Relaxed structures: Pm-3n Nb3Ge(100) on P42/nmc ZrO2(001)

1 cell of Nb3Ge(100) on 2 of ZrO2(001), with [001] along [110]; the film is strained by −0.9% and −0.9% in the plane and +0.9% along its normal. The learned potential PET-MAD placed the film on the substrate, for up to three pairs of terminations. DFT then relaxed up to 6 Å on each side of the interface, with the rest of the substrate held and the rest of the film rigid, and the same atoms of each slab alone.

The interface (5 Ge, 15 Nb, 28 O and 14 Zr atoms), relaxed in r2SCAN+rVV10:
62
Lattice="3.5958 3.5958 0 -3.5958 3.5958 0 0 0 43.2" pbc="T T F"
O -1.817 3.603 6.639
O 1.779 3.603 6.639
Zr 1.781 1.804 7.587
Zr 1.781 5.4 7.587
O -0.016 1.808 8.524
O -0.016 5.404 8.524
O -1.815 3.605 9.256
O 1.781 3.605 9.256
Zr -0.019 3.597 10.226
Zr 3.577 3.597 10.226
O -0.007 1.799 11.232
O -0.007 5.395 11.232
O -1.8 3.596 11.836
O 1.796 3.596 11.836
Zr -1.798 1.798 12.846
Zr 1.798 1.798 12.846
O 0 1.798 13.887
O 0 5.394 13.887
O -1.798 3.596 14.405
O 1.798 3.596 14.405
Zr 0 0 15.447
Zr 0 3.596 15.447
O 0 1.798 16.488
O 0 5.394 16.488
O -1.798 3.596 17.006
O 1.798 3.596 17.006
Zr -1.798 1.798 18.047
Zr 1.798 1.798 18.047
O 0.005 5.603 19.009
O -0.011 1.715 19.095
O 1.698 3.618 19.565
O -1.679 3.674 19.782
Zr 3.529 3.568 20.542
Zr 0.077 3.523 20.811
O 0.412 5.432 21.57
O 0.259 1.667 21.714
O 2.023 3.482 22.139
O -1.144 3.595 22.814
Zr 1.82 5.247 23.229
Zr 1.774 1.865 23.395
O -0.019 1.478 24.333
O 0.099 5.65 24.271
Nb -0.083 3.569 25.018
Nb 2.664 4.401 26.23
Nb 0.863 6.067 26.311
Ge -1.829 5.246 26.528
Nb -0.051 3.415 27.575
Nb -2.738 4.326 28.925
Ge 1.756 5.22 28.893
Nb -0.93 6.128 28.941
Nb -0.047 3.428 30.212
Nb 2.65 4.327 31.502
Ge -1.84 5.222 31.5
Nb 0.859 6.122 31.502
Nb -0.044 3.423 32.814
Ge 1.751 5.22 34.011
Nb -2.74 4.325 34.068
Nb -0.942 6.123 34.071
Nb -0.047 3.428 35.51
Nb 2.617 4.355 36.516
Ge -1.841 5.227 36.511
Nb 0.887 6.087 36.511

The strained slab of Pm-3n Nb3Ge(100) alone (5 Ge and 15 Nb atoms), relaxed in r2SCAN+rVV10:
20
Lattice="3.5958 3.5958 0 -3.5958 3.5958 0 0 0 25.6" pbc="T T F"
Nb -0.013 3.353 7.12
Ge -1.809 5.151 8.296
Nb 2.66 4.277 8.405
Nb 0.915 6.026 8.405
Nb -0.01 3.354 9.544
Nb -2.705 4.255 10.881
Ge 1.787 5.152 10.944
Nb -0.911 6.049 10.882
Nb -0.01 3.353 12.196
Nb 2.684 4.255 13.483
Ge -1.807 5.15 13.481
Nb 0.892 6.05 13.482
Nb -0.011 3.351 14.794
Nb -2.707 4.253 16.049
Ge 1.784 5.148 15.992
Nb -0.909 6.051 16.051
Nb -0.014 3.356 17.49
Nb 2.65 4.283 18.496
Ge -1.808 5.155 18.491
Nb 0.92 6.015 18.492

The interface (5 Ge, 15 Nb, 28 O and 14 Zr atoms), relaxed in r2SCAN+rVV10:
62
Lattice="3.5958 3.5958 0 -3.5958 3.5958 0 0 0 44.8" pbc="T T F"
O -1.817 3.603 7.063
O 1.779 3.603 7.063
Zr 1.781 1.804 8.011
Zr 1.781 5.4 8.011
O -0.016 1.808 8.948
O -0.016 5.404 8.948
O -1.815 3.605 9.68
O 1.781 3.605 9.68
Zr -0.019 3.597 10.65
Zr 3.577 3.597 10.65
O -0.007 1.799 11.656
O -0.007 5.395 11.656
O -1.8 3.596 12.26
O 1.796 3.596 12.26
Zr -1.798 1.798 13.27
Zr 1.798 1.798 13.27
O 0 1.798 14.311
O 0 5.394 14.311
O -1.798 3.596 14.829
O 1.798 3.596 14.829
Zr 0 0 15.87
Zr 0 3.596 15.87
O 0 1.798 16.912
O 0 5.394 16.912
O -1.798 3.596 17.43
O 1.798 3.596 17.43
Zr -1.798 1.798 18.471
Zr 1.798 1.798 18.471
O -0.014 5.652 19.398
O 0.024 1.797 19.556
O -1.73 3.638 20.017
O 1.696 3.773 20.156
Zr -3.553 3.572 20.978
Zr -0.049 3.522 21.213
O -0.538 5.439 21.864
O -0.138 1.666 22.209
O -1.948 3.399 22.678
O 1.243 3.716 22.996
Zr 1.689 1.725 23.493
Zr -1.7 1.792 23.995
O -0.203 5.808 24.526
O 0.173 1.568 24.967
Nb -3.215 3.343 26.293
Nb -1.421 5.101 26.312
Ge 1.237 4.215 26.531
Nb -0.536 2.417 27.305
Nb 2.179 3.306 28.872
Ge -2.341 4.212 28.854
Nb 0.368 5.105 28.866
Nb -0.541 2.415 30.067
Nb -3.223 3.309 31.413
Ge 1.27 4.203 31.414
Nb -1.427 5.098 31.416
Nb -0.528 2.407 32.722
Ge -2.326 4.202 33.933
Nb 2.17 3.302 34.016
Nb 0.368 5.104 34.014
Nb -0.527 2.401 35.377
Nb -3.192 3.34 36.517
Nb -1.463 5.069 36.529
Ge 1.265 4.203 36.562
Nb -0.532 2.406 37.793

The strained slab of Pm-3n Nb3Ge(100) alone (5 Ge and 15 Nb atoms), relaxed in r2SCAN+rVV10:
20
Lattice="3.5958 3.5958 0 -3.5958 3.5958 0 0 0 25.6" pbc="T T F"
Nb -3.207 3.274 7.09
Ge 1.248 4.132 7.058
Nb -1.49 4.99 7.091
Nb -0.55 2.334 8.088
Nb 2.142 3.238 9.553
Ge -2.348 4.132 9.596
Nb 0.353 5.026 9.553
Nb -0.55 2.334 10.816
Ge 1.247 4.131 12.116
Nb -1.451 5.027 12.118
Nb 0.35 6.833 12.116
Nb -0.551 2.335 13.425
Ge -2.349 4.13 14.636
Nb 2.147 3.23 14.718
Nb 0.345 5.033 14.716
Nb -0.55 2.33 16.08
Nb -3.216 3.269 17.22
Nb -1.486 4.998 17.232
Ge 1.242 4.132 17.265
Nb -0.555 2.334 18.496
